Relaxed crystal structures

CsPt2In (C2/c), relaxed in r2SCAN:
{"group": "C2/c", "cell": {"a": 6.393, "b": 11.156, "c": 6.674, "beta": 120.06}, "sites": [["Cs", "4e", 0, 0.3511, 0.25], ["In", "4e", 0, 0.0083, 0.25], ["Pt", "8f", 0.2607, 0.1429, 0.1035]]}

Cs4InSn2Bi (C2/c), relaxed in r2SCAN:
{"group": "I2/a", "cell": {"a": 12.236, "b": 12.387, "c": 20.213, "beta": 87.75}, "sites": [["Cs", "4e", 0.25, 0.3877, 0], ["Cs", "4e", 0.25, 0.8908, 0], ["Cs", "8f", 0.8583, 0.4912, 0.7489], ["Cs", "8f", 0.6186, 0.373, 0.8755], ["Cs", "8f", 0.3813, 0.129, 0.8766], ["In", "8f", 0.0609, 0.1407, 0.9285], ["Sn", "8f", 0.9373, 0.3524, 0.9262], ["Bi", "8f", 0.1119, 0.3124, 0.8194], ["Sn", "8f", 0.8999, 0.1886, 0.8232]]}

Cs2NaInBi2 (Ibam), relaxed in r2SCAN:
{"group": "Ibam", "cell": {"a": 7.578, "b": 17.619, "c": 7.535}, "sites": [["Cs", "8j", 0.738, 0.1688, 0], ["Na", "4b", 0.5, 0, 0.25], ["In", "4a", 0, 0, 0.25], ["Bi", "8j", 0.2198, 0.0944, 0]]}

Cs3CaInSn3 (Pnma), relaxed in r2SCAN:
{"group": "Pnma", "cell": {"a": 15.197, "b": 9.909, "c": 10.566}, "sites": [["Cs", "4a", 0, 0, 0], ["Cs", "4c", 0.1904, 0.25, 0.3054], ["Cs", "4c", 0.1956, 0.25, 0.6929], ["Ca", "4b", 0, 0, 0.5], ["In", "4c", 0.4266, 0.25, 0.844], ["Sn", "4c", 0.4239, 0.25, 0.1575], ["Sn", "8d", 0.2078, 0.6023, 0.5006]]}

Cs3BaInSn3 (C2/c), relaxed in r2SCAN:
{"group": "I2/a", "cell": {"a": 11.511, "b": 12.01, "c": 20.257, "beta": 89.3}, "sites": [["Ba", "4e", 0.25, 0.3904, 0], ["Ba", "4e", 0.25, 0.8935, 0], ["Cs", "8f", 0.8575, 0.4985, 0.7503], ["Cs", "8f", 0.6123, 0.3675, 0.8643], ["Cs", "8f", 0.3896, 0.1318, 0.8644], ["In", "8f", 0.0718, 0.1392, 0.941], ["Sn", "8f", 0.9321, 0.3572, 0.9424], ["Sn", "8f", 0.1088, 0.3173, 0.8372], ["Sn", "8f", 0.8925, 0.1876, 0.8383]]}

Cs3Li2InSn3 (Pnma), relaxed in r2SCAN:
{"group": "Pnma", "cell": {"a": 14.615, "b": 9.409, "c": 11.592}, "sites": [["Cs", "4b", 0, 0, 0.5], ["Cs", "4c", 0.821, 0.25, 0.8662], ["Cs", "4c", 0.7674, 0.25, 0.2511], ["Li", "8d", 0.0365, 0.996, 0.8885], ["In", "4c", 0.0583, 0.25, 0.0397], ["Sn", "4c", 0.0886, 0.25, 0.7763], ["Sn", "8d", 0.2195, 0.0979, 0.9352]]}

Rb3Au4In (R3m), relaxed in r2SCAN:
{"group": "R3m", "cell": {"a": 7.502, "c": 16.431}, "sites": [["In", "3a", 0, 0, 0], ["Au", "3a", 0, 0, 0.1611], ["Au", "9b", 0.8724, 0.1276, 0.2975], ["Rb", "9b", 0.499, 0.501, 0.1397]]}

Cs4AuInSn3 (P1), relaxed in HSEsol:
{"group": "P1", "cell": {"a": 8.86, "b": 8.771, "c": 6.666, "alpha": 67.94, "beta": 68.31, "gamma": 81.74}, "sites": [["Au", "1a", 0, 0, 0], ["In", "1a", 0.1824, 0.0886, 0.212], ["Sn", "1a", 0.8393, 0.9224, 0.4729], ["Sn", "1a", 0.9311, 0.1744, 0.5921], ["Sn", "1a", 0.0914, 0.8364, 0.68], ["Cs", "1a", 0.4083, 0.1427, 0.5793], ["Cs", "1a", 0.613, 0.8622, 0.1182], ["Cs", "1a", 0.8664, 0.4049, 0.0037], ["Cs", "1a", 0.1559, 0.6052, 0.2581]]}

Cs4Au4InBi (I-4), relaxed in HSEsol:
{"group": "I-4", "cell": {"a": 7.358, "c": 14.494}, "sites": [["In", "2a", 0, 0, 0], ["Bi", "2c", 0, 0.5, 0.25], ["Au", "8g", 0.1221, 0.2405, 0.1238], ["Cs", "8g", 0.6329, 0.2466, 0.1225]]}

Cs2ScInSn3 (Pnma), relaxed in r2SCAN:
{"group": "Pnma", "cell": {"a": 16.049, "b": 8.056, "c": 12.133}, "sites": [["Cs", "4c", 0.1588, 0.25, 0.2464], ["Cs", "4c", 0.1548, 0.25, 0.7607], ["Sc", "4b", 0, 0, 0.5], ["In", "4c", 0.4179, 0.25, 0.8631], ["Sn", "4c", 0.4192, 0.25, 0.1425], ["Sn", "8d", 0.1975, 0.5621, 0.5043]]}
